Relaxed structures: R-3c Ba3W2O9(01-12) on F-43m InAs(110)

1 cell of Ba3W2O9(01-12) on 3 of InAs(110), with [01-1-1] along [1-1-2]; the film is strained by +4.4% and +0.3% in the plane and −1.5% along its normal. The learned potential PET-MAD placed the film on the substrate, for up to three pairs of terminations. DFT then relaxed up to 6 Å on each side of the interface, with the rest of the substrate held and the rest of the film rigid, and the same atoms of each slab alone.

The interface (33 As, 24 Ba, 33 In, 72 O and 16 W atoms), relaxed in r2SCAN+rVV10:
178
Lattice="4.3047 6.0877 0 -8.6093 6.0877 0 0 0 60.48" pbc="T T F"
As -2.147 1.722 7.76
As -6.452 7.81 7.76
As -2.147 7.81 7.76
In 0.003 0.433 8.492
In -4.302 6.521 8.492
In 0.003 6.521 8.492
In -2.143 3.034 10.071
In -6.447 9.122 10.071
In -2.143 9.122 10.071
As -4.296 4.554 10.194
As 0.009 4.554 10.194
As -4.296 10.642 10.194
In 0.003 0.021 12.346
As -2.148 1.553 12.287
In -4.301 6.109 12.346
In 0.003 6.109 12.346
As -6.453 7.641 12.287
As -2.148 7.641 12.287
In -2.152 3.044 14.463
In 2.152 3.044 14.463
As -4.305 4.566 14.463
As 0 4.566 14.463
In -2.152 9.132 14.463
As -4.305 10.653 14.463
In 0 0 16.615
As -2.152 1.522 16.615
In -4.305 6.088 16.615
In 0 6.088 16.615
As -6.457 7.61 16.615
As -2.152 7.61 16.615
In -2.152 3.044 18.768
In 2.152 3.044 18.768
As -4.305 4.566 18.768
As 0 4.566 18.768
In -2.152 9.132 18.768
As -4.305 10.653 18.768
In 0 0 20.92
As -2.152 1.522 20.92
In -4.305 6.088 20.92
In 0 6.088 20.92
As -6.457 7.61 20.92
As -2.152 7.61 20.92
In -2.152 3.044 23.072
In 2.152 3.044 23.072
As -4.305 4.566 23.072
As 0 4.566 23.072
In -2.152 9.132 23.072
As -4.305 10.653 23.072
In -8.575 6.093 25.215
In -4.291 6.106 25.199
In -0.007 6.079 25.227
As -6.436 7.64 25.229
As 2.161 7.588 25.205
As -2.138 7.637 25.252
As -4.293 4.539 27.338
In -2.158 3 27.363
As -0.003 4.523 27.368
In -6.401 9.174 27.381
As -4.242 10.672 27.375
In -2.134 9.079 27.486
In -4.165 6.441 29.105
In 0.057 0.343 29.236
In -0.095 6.265 29.317
As -2.19 1.68 29.607
As -6.329 7.795 29.594
As -2.115 7.84 29.812
O -0.28 5.086 31.365
O -4.146 11.977 31.408
O -3.104 5.429 32.231
Ba 1.077 2.635 32.465
O -2.596 9.708 32.462
Ba 1.884 6.664 32.574
W -1.453 5.086 32.784
W -3.615 11.089 32.901
O -1.555 3.273 33.102
O -0.951 6.962 33.24
O -5.22 10.232 33.228
O -6.359 6.217 33.267
Ba -3.696 7.734 33.986
O -0.098 0.546 34.092
Ba -4.627 3.878 34.093
O 0.329 4.948 34.102
O -2.135 5.343 34.763
O -3.113 10.653 34.907
O 1.103 7.424 34.976
O -6.745 8.33 34.965
W -6.952 6.549 35.227
W -0.443 6.498 35.198
O -1.583 7.83 35.726
Ba -0.884 2.981 35.826
Ba 2.794 4.899 35.841
O -5.29 6.006 35.754
O -0.193 5.542 36.712
O -7.955 6.5 36.731
O -3.654 3.515 36.808
O -4.438 8.628 36.801
O 1.52 3.073 37.695
Ba -2.908 6.105 37.661
O 2.042 7.244 37.702
Ba -2.245 10.199 37.662
W -3.332 2.511 38.286
W -5.47 8.584 38.288
O -1.624 3.651 38.632
O -5.687 6.807 38.571
O -0.613 7.778 38.566
O -4.964 10.582 38.624
Ba 0.017 1.261 39.434
O -4.019 4.119 39.428
Ba 0.844 5.256 39.424
O -3.729 8.486 39.423
O -2.789 2.02 40.227
O -6.125 8.95 40.221
O -2.059 5.798 40.283
O -2.834 10.913 40.288
W -2.281 4.021 40.564
W -4.419 10.092 40.567
O 3.124 5.363 41.15
O -0.662 3.441 41.152
Ba -4.839 6.505 41.197
Ba -1.196 8.496 41.193
O -3.301 3.962 42.065
O 0.196 6.066 42.14
O -7.588 7.028 42.145
O -4.135 9.092 42.055
Ba -1.912 1.538 43.009
Ba 1.729 3.532 43.008
O -6.235 4.671 43.049
O -2.451 6.588 43.041
W -7.303 6.026 43.633
W -0.832 6.011 43.635
O -1.049 4.234 43.918
O -4.585 11.293 43.913
O -5.595 7.166 43.979
O -0.327 8.01 43.971
O 0.619 1.546 44.775
Ba -3.954 4.776 44.781
O 0.909 5.913 44.77
Ba -3.127 8.771 44.77
O -2.501 2.252 45.635
O -6.761 5.535 45.573
O -1.487 6.377 45.568
O -6.031 9.313 45.63
W -6.253 7.536 45.911
W 0.218 7.519 45.913
Ba -0.202 3.932 46.544
Ba 3.441 5.924 46.54
O -4.634 6.956 46.498
O -0.847 8.878 46.496
O 0.503 6.519 47.402
O -7.272 7.476 47.412
O -2.905 4.466 47.468
O -3.784 9.644 47.464
Ba -5.882 5.117 48.396
Ba -2.176 7.058 48.401
O -1.551 2.162 48.479
O 2.205 4.067 48.477
W -2.659 3.53 48.993
W -4.744 9.566 48.993
O 0.059 8.771 49.247
O -5.006 7.788 49.253
O -0.971 4.662 49.401
O -4.24 11.535 49.396
O -3.39 5.134 50.061
O -2.987 9.416 50.057
Ba 0.55 2.244 50.186
Ba 1.578 6.079 50.179
O -2.187 3.071 50.972
O -5.338 9.863 50.969
O -6.367 5.724 51.111
O -1.442 6.807 51.111
W -1.655 4.979 51.386
W -3.715 11 51.382
Ba -4.156 7.423 51.712
Ba -0.579 9.461 51.705
O -0.354 0.25 51.904
O 0.003 4.564 51.906
O -2.871 5.08 52.713
O -3.215 9.884 52.707

The strained slab of R-3c Ba3W2O9(01-12) alone (24 Ba, 72 O and 16 W atoms), relaxed in r2SCAN+rVV10:
112
Lattice="4.3047 6.0877 0 -8.6093 6.0877 0 0 0 34.56" pbc="T T F"
O -0.235 4.958 6.667
O -8.472 6.215 6.669
O -3.08 5.467 7.444
O -2.738 9.793 7.448
Ba 1.051 2.605 7.665
Ba 1.793 6.646 7.668
W -1.439 5.06 8
W -3.669 11.204 8.002
O -1.633 3.234 8.297
O -5.325 10.411 8.299
O -6.356 6.251 8.422
O -0.911 6.964 8.421
Ba -4.648 3.939 9.23
Ba -3.657 7.803 9.222
O -0.093 0.632 9.326
O 0.314 4.909 9.325
O -2.123 5.37 9.986
O -3.149 10.666 9.99
O 1.156 7.359 10.136
O -6.675 8.333 10.134
W -0.426 6.505 10.391
W -6.95 6.558 10.39
O -5.293 5.967 10.904
O -1.536 7.87 10.905
Ba -0.901 2.975 11.001
Ba 2.793 4.926 11.004
O -0.18 5.569 11.917
O -7.911 6.481 11.919
O -3.623 3.509 11.981
O -4.406 8.625 11.98
Ba -2.884 6.109 12.842
Ba -2.221 10.203 12.842
O 1.545 3.078 12.875
O 2.066 7.249 12.882
W -3.307 2.515 13.466
W -5.445 8.588 13.468
O -0.588 7.782 13.746
O -1.599 3.655 13.812
O -5.662 6.811 13.752
O -4.94 10.587 13.804
Ba 0.042 1.265 14.614
O -3.994 4.123 14.608
Ba 0.869 5.26 14.604
O -3.704 8.491 14.603
O -2.765 2.025 15.407
O -6.101 8.954 15.401
O -2.035 5.802 15.463
O -2.809 10.917 15.468
W -2.257 4.025 15.744
W -4.395 10.096 15.747
O -0.638 3.445 16.332
O 3.149 5.368 16.33
Ba -4.815 6.51 16.377
Ba -1.172 8.501 16.373
O -3.276 3.966 17.245
O -4.11 9.096 17.235
O 0.221 6.07 17.32
O -7.563 7.033 17.325
Ba -1.888 1.542 18.189
Ba 1.754 3.536 18.188
O -6.21 4.676 18.229
O -2.427 6.593 18.222
W -7.279 6.03 18.813
W -0.807 6.015 18.815
O -1.024 4.238 19.098
O -4.56 11.297 19.093
O -5.571 7.17 19.159
O -0.302 8.014 19.151
O 0.933 5.918 19.95
O 0.643 1.55 19.955
Ba -3.93 4.78 19.961
Ba -3.103 8.775 19.95
O -1.463 6.381 20.748
O -2.476 2.257 20.815
O -6.736 5.54 20.753
O -6.007 9.317 20.81
W -6.228 7.54 21.091
W 0.243 7.523 21.093
Ba -0.177 3.937 21.724
Ba 3.466 5.928 21.72
O -4.609 6.96 21.678
O -0.823 8.883 21.677
O -2.88 4.471 22.648
O 0.527 6.523 22.582
O -7.248 7.481 22.592
O -3.759 9.648 22.644
Ba -5.857 5.121 23.576
Ba -2.151 7.062 23.581
O -1.527 2.166 23.659
O 2.23 4.071 23.657
W -2.634 3.534 24.174
W -4.719 9.57 24.173
O -4.982 7.792 24.433
O 0.083 8.775 24.427
O -0.947 4.666 24.581
O -4.215 11.54 24.576
O -3.366 5.139 25.241
O -2.962 9.42 25.238
Ba 0.575 2.249 25.366
Ba 1.603 6.083 25.359
O -5.313 9.867 26.149
O -2.162 3.075 26.152
O -6.343 5.728 26.291
O -1.417 6.811 26.291
W -1.63 4.983 26.567
W -3.69 11.004 26.562
Ba -4.131 7.428 26.892
Ba -0.554 9.465 26.885
O -0.329 0.254 27.084
O 0.027 4.569 27.086
O -2.847 5.084 27.893
O -3.19 9.888 27.887
